Relaxed structures: P-3m1 HfS2(0001) on R-3m Sb2Te3(0001)

4 cells of HfS2(0001) on 3 of Sb2Te3(0001), with [2-1-10] along [10-10]; the film is strained by +2.2% and +2.2% in the plane and −1.3% along its normal. The learned potential PET-MAD placed the film on the substrate, for up to three pairs of terminations. DFT then relaxed up to 6 Å on each side of the interface, with the rest of the substrate held and the rest of the film rigid, and the same atoms of each slab alone.

The interface (16 Hf, 32 S, 18 Sb and 27 Te atoms), relaxed in r2SCAN+rVV10:
93
Lattice="0 7.4168 0 -6.4231 -3.7084 0 0 0 64.8" pbc="T T F"
Te -4.277 0 6.559
Te -6.418 3.709 6.559
Te -2.136 3.709 6.559
Sb -4.278 -2.469 8.251
Sb -6.419 1.239 8.251
Sb -2.137 1.239 8.251
Te -6.421 -1.234 10.223
Te -2.139 -1.234 10.223
Te -4.28 2.474 10.223
Sb -4.282 0 12.19
Sb 0 0 12.19
Sb -2.141 3.708 12.19
Te -4.282 -2.472 13.891
Te -2.141 1.236 13.891
Te 0 4.944 13.891
Te -2.141 -1.236 16.92
Te -4.282 2.472 16.92
Te 0 2.472 16.92
Sb -4.282 0 18.621
Sb 0 0 18.621
Sb -2.141 3.708 18.621
Te -4.282 -2.472 20.595
Te -2.141 1.236 20.595
Te 0 4.944 20.595
Sb -2.141 -1.236 22.569
Sb -4.282 2.472 22.569
Sb 0 2.472 22.569
Te -4.282 0 24.27
Te 0 0 24.27
Te -2.141 3.708 24.27
Te -4.282 -2.472 27.299
Te -2.141 1.236 27.299
Te 0 4.944 27.299
Sb -2.141 -1.236 29
Sb -4.282 2.472 29
Sb 0 2.472 29
Te -4.279 -0.001 30.977
Te -0.001 0.004 30.968
Te -2.143 3.704 30.97
Sb 0 4.945 32.949
Sb -4.28 -2.47 32.953
Sb -2.147 1.23 32.956
Te -6.411 -1.221 34.633
Te -4.292 2.457 34.641
Te -2.144 6.175 34.649
S -3.93 -0.061 38.038
S -0.713 5.496 38.046
S -0.723 1.791 38.063
S -3.922 3.66 38.055
Hf -4.998 -1.912 39.458
Hf -1.788 -0.063 39.454
Hf -4.996 1.795 39.45
Hf -1.785 3.65 39.463
S -6.064 -0.056 40.858
S -2.861 1.791 40.855
S -6.069 3.646 40.851
S -2.857 5.507 40.86
S -3.927 -0.058 43.872
S -0.715 1.796 43.872
S -3.927 3.65 43.872
S -0.715 5.505 43.872
Hf -4.998 -1.911 45.271
Hf -1.786 -0.057 45.271
Hf -4.998 1.798 45.271
Hf -1.786 3.652 45.271
S -6.07 -0.056 46.67
S -2.858 1.798 46.67
S -6.07 3.652 46.67
S -2.858 5.506 46.67
S -3.927 -0.058 49.678
S -0.715 1.796 49.678
S -3.927 3.65 49.678
S -0.715 5.505 49.678
Hf -4.998 -1.911 51.078
Hf -1.786 -0.057 51.078
Hf -4.998 1.798 51.078
Hf -1.786 3.652 51.078
S -6.07 -0.056 52.477
S -2.858 1.798 52.477
S -6.07 3.652 52.477
S -2.858 5.506 52.477
S -3.927 -0.053 55.486
S -0.715 1.801 55.486
S -3.927 3.656 55.486
S -0.715 5.51 55.486
Hf -5 -1.912 56.883
Hf -1.788 -0.057 56.883
Hf -5 1.797 56.883
Hf -1.788 3.651 56.883
S -6.068 -0.052 58.28
S -2.856 1.802 58.28
S -6.068 3.657 58.28
S -2.856 5.511 58.28

The strained slab of P-3m1 HfS2(0001) alone (16 Hf and 32 S atoms), relaxed in r2SCAN+rVV10:
48
Lattice="0 7.4168 0 -6.4231 -3.7084 0 0 0 33.6" pbc="T T F"
S -3.928 -0.059 6.71
S -0.716 1.795 6.71
S -3.928 3.649 6.71
S -0.716 5.504 6.71
Hf -4.997 -1.913 8.108
Hf -1.785 -0.059 8.108
Hf -4.997 1.795 8.108
Hf -1.785 3.649 8.108
S -6.069 -0.058 9.503
S -2.857 1.796 9.503
S -6.069 3.65 9.503
S -2.857 5.504 9.503
S -3.927 -0.057 12.482
S -0.715 1.798 12.482
S -3.927 3.652 12.482
S -0.715 5.506 12.482
Hf -4.998 -1.91 13.881
Hf -1.786 -0.055 13.881
Hf -4.998 1.799 13.881
Hf -1.786 3.653 13.881
S -6.07 -0.055 15.28
S -2.858 1.799 15.28
S -6.07 3.653 15.28
S -2.858 5.507 15.28
S -3.927 -0.057 18.289
S -0.715 1.798 18.289
S -3.927 3.652 18.289
S -0.715 5.506 18.289
Hf -4.998 -1.91 19.688
Hf -1.786 -0.055 19.688
Hf -4.998 1.799 19.688
Hf -1.786 3.653 19.688
S -6.07 -0.055 21.087
S -2.858 1.799 21.087
S -6.07 3.653 21.087
S -2.858 5.507 21.087
S -3.927 -0.052 24.096
S -0.715 1.803 24.096
S -3.927 3.657 24.096
S -0.715 5.511 24.096
Hf -5 -1.91 25.493
Hf -1.788 -0.056 25.493
Hf -5 1.798 25.493
Hf -1.788 3.652 25.493
S -6.068 -0.051 26.89
S -2.856 1.804 26.89
S -6.068 3.658 26.89
S -2.856 5.512 26.89
